Relaxed structures from a DFT study of Mn on Ga's site at the As core of the 90° Shockley partial in GaAs (F-43m)

They can include metastable forms and reference structures, such as a clean host or a free molecule. Learned potentials proposed many of the starting structures, and made any amorphous part.

The defect in the dipole's cell (As288Ga287Mn, net moment 4 μB), relaxed in r2SCAN:
576
Lattice="19.6274 -19.6999 0.0151 21.968 19.6999 -0.0305 0 0 16.0337" pbc="T T T"
Ga 22.721 -15.992 0.008
As 22.623 -13.537 0.006
Ga 18.002 -12.707 0.008
As 10.983 -10.242 0.017
As 17.97 -10.246 0.007
Ga 20.288 -9.432 0.004
As 20.321 -6.974 0.006
As 27.202 -6.992 0.001
Ga 22.639 -6.152 0.002
Ga 29.507 -6.196 0.019
Ga 8.597 -6.118 0.015
Ga 15.702 -6.138 0
As 36.218 -3.791 -0.009
As 8.505 -3.658 0.016
As 22.757 -3.693 0
As 29.565 -3.747 0.018
Ga 3.81 -2.866 0.012
Ga 18.188 -2.868 0.002
Ga 25.077 -2.864 -0.005
As 18.527 -0.423 0.001
Ga 1.106 0.419 0.015
As 35.45 2.841 0
As 21.148 2.871 -0.003
As 14.358 3 -0.007
Ga 23.485 3.703 -0.003
Ga 37.755 3.715 -0.02
Ga 16.645 3.751 -0.001
As 30.606 6.123 0.016
As 16.713 6.185 0.006
As 23.589 6.16 -0.002
Ga 19.008 6.991 -0.001
Ga 25.923 6.969 0.003
Ga 32.944 6.969 -0.006
As 12.134 9.413 -0.01
As 19.026 9.437 0.003
As 25.952 9.434 -0.002
Ga 14.429 10.214 0.03
Ga 21.323 10.264 -0.006
Ga 28.276 10.26 0.009
As 21.282 12.72 -0.01
As 28.248 12.727 -0.008
Ga 16.683 13.469 -0.009
Ga 23.585 13.542 -0.013
As 23.474 15.999 -0.023
Ga 18.839 16.801 -0.021
As 3.455 -0.414 0.069
Ga 7.901 0.414 0.063
Ga 30.629 3.638 0.093
As 14.398 12.653 0.076
Ga 31.872 -2.967 0.211
Ga 13.893 0.618 0.257
As 32.374 -0.584 0.72
Ga 11.634 0.614 1.315
As 34.698 -0.613 1.714
Ga 12.176 -6.053 1.944
As 12.237 -3.568 1.856
Ga 24.327 0.42 1.934
As 10.969 2.933 1.898
Ga 8.704 7.015 1.947
As 16.98 -16.815 2.007
Ga 19.282 -15.984 2.012
As 19.168 -13.532 2.01
As 26.046 -13.502 1.988
Ga 14.486 -12.72 2.013
Ga 21.472 -12.714 2.008
As 21.435 -10.261 2.006
As 28.307 -10.256 1.99
As 14.475 -10.243 2.008
Ga 30.617 -9.501 2.004
Ga 9.818 -9.39 2.027
Ga 16.806 -9.423 2.013
Ga 23.736 -9.437 2.006
As 30.604 -7.077 2.012
As 16.842 -6.957 2.019
As 23.76 -6.989 2.006
As 9.828 -6.896 2.015
Ga 26.064 -6.186 2.001
Ga 19.178 -6.149 2.012
As 5.024 -3.67 2.024
As 19.303 -3.689 2.017
As 26.144 -3.74 1.998
Ga 35.081 -3.024 2.007
Ga 21.641 -2.858 2.003
Ga 28.436 -2.942 2.008
Ga 14.678 -2.814 1.981
As 28.831 -0.54 1.953
As 21.967 -0.41 1.985
Ga 17.494 0.42 2.028
Ga 39.266 0.431 1.969
As 4.238 2.875 1.998
As 17.72 2.873 2.005
As 24.651 2.868 1.988
Ga 34.158 3.633 1.997
Ga 20.028 3.7 2.004
Ga 27.037 3.654 1.996
Ga 6.49 3.76 1.96
Ga 13.214 3.821 1.973
As 27.099 6.13 2
As 34.129 6.12 1.988
As 13.272 6.238 2.003
As 20.133 6.154 2.003
Ga 29.447 6.941 2.036
Ga 15.578 6.986 2.011
Ga 22.443 6.985 2.002
As 15.582 9.42 2.026
As 22.476 9.444 2
As 29.465 9.432 2.012
Ga 17.873 10.242 2.008
Ga 24.791 10.267 2
As 17.831 12.689 2.005
As 24.763 12.73 1.994
Ga 20.115 13.526 1.995
Ga 27.08 13.567 1.999
As 20.002 15.979 1.982
Ga 22.282 16.817 1.978
As 21.96 19.274 1.98
Ga 32.88 -6.269 2.12
Ga 7.343 -2.797 2.061
As 15.195 -0.4 2.062
Ga 4.641 0.429 2.061
As 31.8 2.813 2.088
As 7.028 -0.342 2.2
As 32.823 -3.839 2.255
Mn 31.051 0.46 2.569
As 11.757 -0.363 3.649
Ga 11.179 -2.757 3.914
As 38.06 -0.426 3.909
Ga 27.665 0.366 3.875
Ga 35.658 0.414 3.85
Ga 9.86 3.808 3.928
As 9.847 6.236 3.944
As 20.438 -16.823 4.015
Ga 22.727 -15.99 4.017
As 15.678 -13.541 4.012
As 22.617 -13.542 4.013
Ga 17.997 -12.718 4.013
Ga 24.907 -12.719 4.007
As 10.983 -10.256 4.026
As 17.97 -10.258 4.012
As 24.864 -10.276 4.008
Ga 27.159 -9.477 3.999
Ga 13.305 -9.385 4.005
Ga 20.288 -9.44 4.011
As 20.324 -6.983 4.011
As 27.155 -7.048 4.007
As 13.323 -6.895 3.984
Ga 29.464 -6.328 4.016
Ga 22.637 -6.155 4.008
Ga 15.68 -6.109 4.021
Ga 8.672 -6.007 4.026
As 29.44 -3.92 4.005
As 36.228 -3.765 4.024
As 22.753 -3.701 4.005
As 15.775 -3.641 4.03
As 8.695 -3.497 4.029
Ga 3.784 -2.878 4.016
Ga 25.069 -2.878 3.998
Ga 18.158 -2.849 4.018
As 3.446 -0.422 4.015
As 25.345 -0.427 3.974
Ga 1.123 0.424 3.992
Ga 20.869 0.422 4.02
As 28.186 2.802 4.011
As 14.291 2.877 3.96
As 21.16 2.871 4.003
As 35.412 2.865 3.98
As 7.575 2.998 3.987
Ga 16.588 3.689 4.003
Ga 23.499 3.698 3.993
Ga 37.746 3.697 3.974
As 16.685 6.142 4.013
As 23.603 6.162 4
Ga 12.139 7.02 4.005
Ga 18.987 6.963 4.006
Ga 25.937 6.98 3.999
Ga 32.945 6.95 4.002
As 12.13 9.445 4.01
As 19.014 9.414 4.006
As 25.974 9.453 4
Ga 14.439 10.2 4.036
Ga 21.312 10.25 4.004
Ga 28.303 10.298 4.008
As 21.273 12.707 3.998
As 28.306 12.785 3.997
Ga 16.685 13.487 4.017
Ga 23.574 13.531 3.994
As 23.455 15.987 3.984
Ga 18.841 16.823 3.976
As 18.514 -0.406 4.071
Ga 14.057 0.409 4.053
Ga 30.626 3.596 4.082
As 30.606 6.096 4.067
As 14.419 12.627 4.074
Ga 31.636 -3.012 4.285
Ga 8.061 0.611 4.274
As 31.089 -0.641 4.87
Ga 10.314 0.607 5.336
As 28.791 -0.646 5.797
As 34.757 -0.48 5.916
Ga 39.241 0.419 5.918
As 10.945 2.926 5.909
As 16.959 -16.824 6.011
Ga 19.268 -15.996 6.017
As 19.16 -13.541 6.02
As 26.044 -13.502 6.024
Ga 14.506 -12.704 6.015
Ga 21.466 -12.723 6.019
As 21.428 -10.268 6.018
As 28.309 -10.26 6.003
As 14.484 -10.234 6.005
Ga 30.611 -9.483 6.032
Ga 9.818 -9.394 6.029
Ga 16.814 -9.424 6.014
Ga 23.729 -9.446 6.011
As 30.605 -7.057 6.04
As 16.851 -6.963 6.01
As 23.748 -6.999 6.015
As 9.827 -6.901 6.028
Ga 19.184 -6.152 6.014
Ga 26.052 -6.211 6.013
Ga 12.173 -6.055 6.007
As 26.106 -3.77 6.017
As 5 -3.698 6.012
As 19.31 -3.696 6.011
As 12.226 -3.565 6.004
Ga 28.403 -3.048 5.998
Ga 21.647 -2.865 6.011
Ga 35.071 -2.942 6.013
Ga 7.308 -2.818 6.012
As 21.979 -0.418 6.018
Ga 4.475 0.425 6.045
Ga 24.304 0.433 5.995
As 4.233 2.883 6.009
As 17.7 2.866 6.012
As 24.634 2.878 6.004
Ga 13.236 3.721 5.972
Ga 20.022 3.688 6.005
Ga 27.004 3.679 5.984
Ga 34.233 3.683 6.029
Ga 6.498 3.761 6.017
As 20.128 6.147 6.009
As 27.087 6.148 6.008
As 13.259 6.166 5.992
As 34.155 6.15 6.006
Ga 8.709 7.005 5.965
Ga 15.559 6.963 6.017
Ga 22.442 6.974 6.003
Ga 29.429 6.968 6.04
As 15.575 9.403 6.037
As 22.473 9.434 6.005
As 29.458 9.449 6.02
Ga 17.87 10.223 6.011
Ga 24.789 10.254 6.003
As 17.839 12.668 6.007
As 24.754 12.715 5.997
Ga 20.116 13.53 5.999
Ga 27.068 13.545 5.995
As 20.003 15.988 5.983
Ga 22.285 16.825 5.986
As 21.972 19.285 5.96
Ga 32.903 -6.297 6.096
Ga 14.638 -2.785 6.056
As 6.763 -0.404 6.094
Ga 17.328 0.424 6.07
As 31.916 2.811 6.145
As 32.866 -3.871 6.177
As 14.931 -0.335 6.196
Ga 32.522 0.413 6.497
As 10.192 -0.39 7.652
Ga 10.819 -2.783 7.914
As 25.488 -0.423 7.947
Ga 27.884 0.402 7.906
Ga 35.922 0.384 7.868
Ga 9.874 3.776 7.928
As 20.432 -16.823 8.022
Ga 22.721 -15.992 8.025
As 15.679 -13.533 8.024
As 22.624 -13.537 8.023
Ga 17.998 -12.71 8.026
Ga 24.905 -12.677 8.016
As 10.98 -10.254 8.036
As 17.967 -10.25 8.024
As 24.879 -10.235 8.017
Ga 13.312 -9.418 8.014
Ga 20.286 -9.434 8.022
Ga 27.183 -9.436 8.007
As 20.32 -6.975 8.024
As 27.202 -6.991 8.018
As 13.351 -6.942 7.991
Ga 22.638 -6.153 8.021
Ga 29.509 -6.202 8.038
Ga 8.596 -6.118 8.032
Ga 15.7 -6.141 8.018
As 36.226 -3.795 8
As 8.504 -3.658 8.033
As 15.825 -3.683 8.014
As 22.755 -3.693 8.021
As 29.563 -3.748 8.035
Ga 3.81 -2.866 8.027
Ga 18.186 -2.868 8.02
Ga 25.075 -2.865 8.015
As 18.527 -0.424 8.019
As 38.224 -0.438 7.959
Ga 1.107 0.419 8.028
Ga 20.852 0.423 8.003
As 28.189 2.845 7.982
As 35.446 2.823 8.014
As 7.628 2.886 7.998
As 21.149 2.871 8.012
As 14.359 3 8.009
Ga 23.486 3.704 8.006
Ga 37.754 3.708 8
Ga 16.646 3.752 8.015
As 30.602 6.102 8.042
As 9.842 6.207 7.964
As 16.713 6.186 8.022
As 23.589 6.16 8.013
Ga 12.141 6.981 7.995
Ga 19.009 6.991 8.014
Ga 25.922 6.968 8.013
Ga 32.939 6.953 8.011
As 12.135 9.409 8.006
As 19.026 9.438 8.018
As 25.952 9.433 8.013
Ga 14.433 10.202 8.045
Ga 21.324 10.264 8.009
Ga 28.276 10.259 8.024
As 21.282 12.72 8.004
As 28.247 12.726 8.009
Ga 16.688 13.464 8.006
Ga 23.585 13.542 8.002
As 23.474 15.999 7.991
Ga 18.847 16.798 7.993
As 3.454 -0.413 8.084
Ga 7.901 0.413 8.078
Ga 30.594 3.612 8.088
As 14.407 12.638 8.089
Ga 31.878 -3.019 8.234
Ga 13.893 0.619 8.274
As 32.444 -0.633 8.772
Ga 11.634 0.614 9.328
As 34.74 -0.621 9.763
As 12.235 -3.569 9.872
As 10.969 2.933 9.914
As 16.984 -16.816 10.023
Ga 19.286 -15.983 10.028
As 19.17 -13.531 10.027
As 26.046 -13.503 10.005
Ga 14.469 -12.747 10.03
Ga 21.474 -12.712 10.024
As 14.465 -10.262 10.025
As 21.439 -10.258 10.023
As 28.308 -10.258 10.007
Ga 30.618 -9.508 10.02
Ga 9.817 -9.393 10.044
Ga 16.799 -9.434 10.03
Ga 23.741 -9.431 10.023
As 30.607 -7.084 10.028
As 16.837 -6.965 10.036
As 23.768 -6.98 10.023
As 9.827 -6.898 10.031
Ga 19.174 -6.153 10.029
Ga 26.074 -6.174 10.019
Ga 12.175 -6.054 9.961
As 5.022 -3.669 10.04
As 19.3 -3.692 10.036
As 26.164 -3.718 10.018
Ga 35.109 -3.042 10.026
Ga 21.638 -2.859 10.022
Ga 28.471 -2.936 10.034
Ga 14.676 -2.814 9.997
As 28.786 -0.479 9.972
As 21.963 -0.41 10.005
Ga 17.492 0.421 10.045
Ga 24.321 0.424 9.955
Ga 39.276 0.431 9.979
As 4.237 2.875 10.014
As 17.72 2.874 10.021
As 24.642 2.871 10.005
Ga 34.154 3.567 10.019
Ga 20.029 3.701 10.02
Ga 27.02 3.663 10.013
Ga 6.49 3.759 9.976
Ga 13.214 3.821 9.989
As 27.092 6.135 10.016
As 34.101 6.072 10.008
As 13.272 6.238 10.02
As 20.132 6.155 10.019
Ga 8.704 7.013 9.964
Ga 15.579 6.983 10.028
Ga 22.443 6.985 10.018
As 15.584 9.417 10.044
As 22.475 9.444 10.016
As 29.463 9.431 10.028
Ga 17.874 10.24 10.024
Ga 24.791 10.266 10.016
As 17.834 12.687 10.022
As 24.762 12.729 10.01
Ga 20.118 13.523 10.011
Ga 27.078 13.568 10.015
As 20.006 15.977 9.997
Ga 22.285 16.815 9.994
As 21.966 19.273 9.994
Ga 32.893 -6.303 10.134
Ga 7.342 -2.797 10.077
As 15.194 -0.4 10.079
Ga 4.64 0.429 10.076
As 31.707 2.77 10.149
Ga 29.441 6.94 10.053
As 7.027 -0.342 10.216
As 32.855 -3.875 10.26
Ga 31.032 0.392 10.482
As 11.754 -0.362 11.664
Ga 11.178 -2.756 11.93
As 38.088 -0.429 11.925
Ga 27.652 0.397 11.934
Ga 35.705 0.415 11.891
Ga 9.859 3.806 11.944
As 20.44 -16.822 12.031
Ga 22.728 -15.99 12.034
As 15.677 -13.541 12.029
As 22.618 -13.541 12.029
Ga 17.998 -12.717 12.029
Ga 24.909 -12.718 12.023
As 10.981 -10.262 12.04
As 17.971 -10.258 12.029
As 24.866 -10.274 12.025
Ga 27.161 -9.476 12.016
Ga 13.303 -9.389 12.021
Ga 20.289 -9.439 12.028
As 20.326 -6.982 12.027
As 27.158 -7.045 12.024
As 13.322 -6.898 12
Ga 29.468 -6.334 12.031
Ga 22.64 -6.153 12.025
Ga 15.678 -6.111 12.037
Ga 8.671 -6.007 12.041
As 29.458 -3.922 12.023
As 22.758 -3.698 12.022
As 15.773 -3.643 12.047
As 8.694 -3.496 12.044
Ga 3.784 -2.879 12.034
Ga 25.075 -2.876 12.019
Ga 18.155 -2.85 12.035
As 3.447 -0.423 12.032
As 25.345 -0.423 11.993
Ga 1.125 0.424 12.009
Ga 20.864 0.423 12.038
As 28.156 2.824 12.043
As 14.291 2.877 11.977
As 21.159 2.872 12.021
As 35.421 2.858 12.006
As 7.575 2.997 12.004
Ga 16.589 3.69 12.021
Ga 23.496 3.701 12.015
Ga 37.754 3.7 11.989
As 16.685 6.142 12.032
As 9.848 6.235 11.961
As 23.6 6.163 12.018
Ga 32.941 6.942 12.022
Ga 12.14 7.018 12.021
Ga 18.987 6.963 12.023
Ga 25.934 6.98 12.021
As 12.131 9.443 12.028
As 19.014 9.415 12.024
As 25.972 9.454 12.017
Ga 21.312 10.25 12.022
Ga 28.301 10.301 12.022
As 21.273 12.706 12.016
As 28.305 12.787 12.012
Ga 16.69 13.481 12.036
Ga 23.575 13.53 12.012
As 23.456 15.986 12.002
Ga 18.851 16.817 11.995
As 36.239 -3.771 12.051
As 18.511 -0.406 12.088
Ga 14.055 0.41 12.068
As 30.598 6.097 12.085
Ga 14.442 10.194 12.056
As 14.424 12.621 12.097
Ga 30.581 3.607 12.152
Ga 31.668 -3.045 12.263
Ga 8.059 0.61 12.291
As 31.152 -0.642 12.789
Ga 10.313 0.607 13.354
As 28.852 -0.623 13.798
As 34.788 -0.477 13.929
Ga 39.251 0.421 13.942
As 10.944 2.926 13.926
As 16.963 -16.822 14.028
Ga 19.271 -15.994 14.033
As 19.162 -13.539 14.036
As 26.045 -13.502 14.041
Ga 14.507 -12.702 14.034
Ga 21.468 -12.72 14.035
As 21.431 -10.265 14.034
As 28.31 -10.259 14.02
As 14.484 -10.232 14.021
Ga 30.612 -9.482 14.048
Ga 9.818 -9.392 14.043
Ga 16.814 -9.423 14.031
Ga 23.733 -9.442 14.027
As 16.852 -6.962 14.026
As 23.755 -6.994 14.031
As 9.827 -6.9 14.042
Ga 19.185 -6.151 14.03
Ga 26.06 -6.202 14.03
Ga 12.172 -6.054 14.023
As 26.127 -3.757 14.031
As 5 -3.698 14.03
As 19.31 -3.695 14.026
As 12.225 -3.564 14.02
Ga 28.429 -3.029 14.013
Ga 21.648 -2.864 14.027
Ga 35.073 -2.94 14.033
Ga 7.308 -2.819 14.03
As 21.977 -0.417 14.033
Ga 24.301 0.435 14.017
As 4.233 2.883 14.026
As 17.7 2.866 14.029
As 24.63 2.879 14.027
Ga 13.236 3.721 13.989
Ga 20.021 3.689 14.023
Ga 26.998 3.682 14.034
Ga 34.234 3.686 14.048
Ga 6.498 3.761 14.034
As 20.128 6.148 14.027
As 13.259 6.166 14.01
As 27.085 6.15 14.032
As 34.156 6.153 14.024
Ga 8.709 7.006 13.982
Ga 15.558 6.964 14.037
Ga 22.441 6.974 14.023
As 22.473 9.434 14.023
As 29.456 9.456 14.033
Ga 17.871 10.222 14.03
Ga 24.789 10.254 14.021
As 17.839 12.667 14.029
As 24.754 12.715 14.015
Ga 20.117 13.529 14.019
Ga 27.068 13.545 14.012
As 20.004 15.987 14.007
Ga 22.286 16.824 14.005
As 21.978 19.285 13.979
As 30.605 -7.056 14.057
Ga 32.9 -6.286 14.11
Ga 14.637 -2.785 14.073
As 6.763 -0.404 14.113
Ga 4.474 0.426 14.063
Ga 17.327 0.424 14.087
Ga 29.425 6.979 14.059
As 15.575 9.404 14.06
As 32.862 -3.857 14.195
As 14.93 -0.334 14.212
As 31.915 2.813 14.16
Ga 32.558 0.418 14.484
As 10.193 -0.391 15.671
Ga 10.82 -2.783 15.931
Ga 35.924 0.399 15.894
Ga 9.874 3.777 15.945
As 20.431 -16.823 16.041
As 15.684 -13.525 16.041
Ga 24.905 -12.677 16.033
As 24.878 -10.236 16.033
Ga 13.315 -9.411 16.029
Ga 27.183 -9.436 16.023
As 13.353 -6.937 16.006
As 15.827 -3.681 16.03
As 25.495 -0.425 15.954
As 38.223 -0.434 15.977
Ga 20.852 0.423 16.02
Ga 27.904 0.387 15.97
As 28.217 2.838 16.008
As 7.628 2.887 16.016
As 9.842 6.208 15.981
Ga 12.141 6.984 16.012
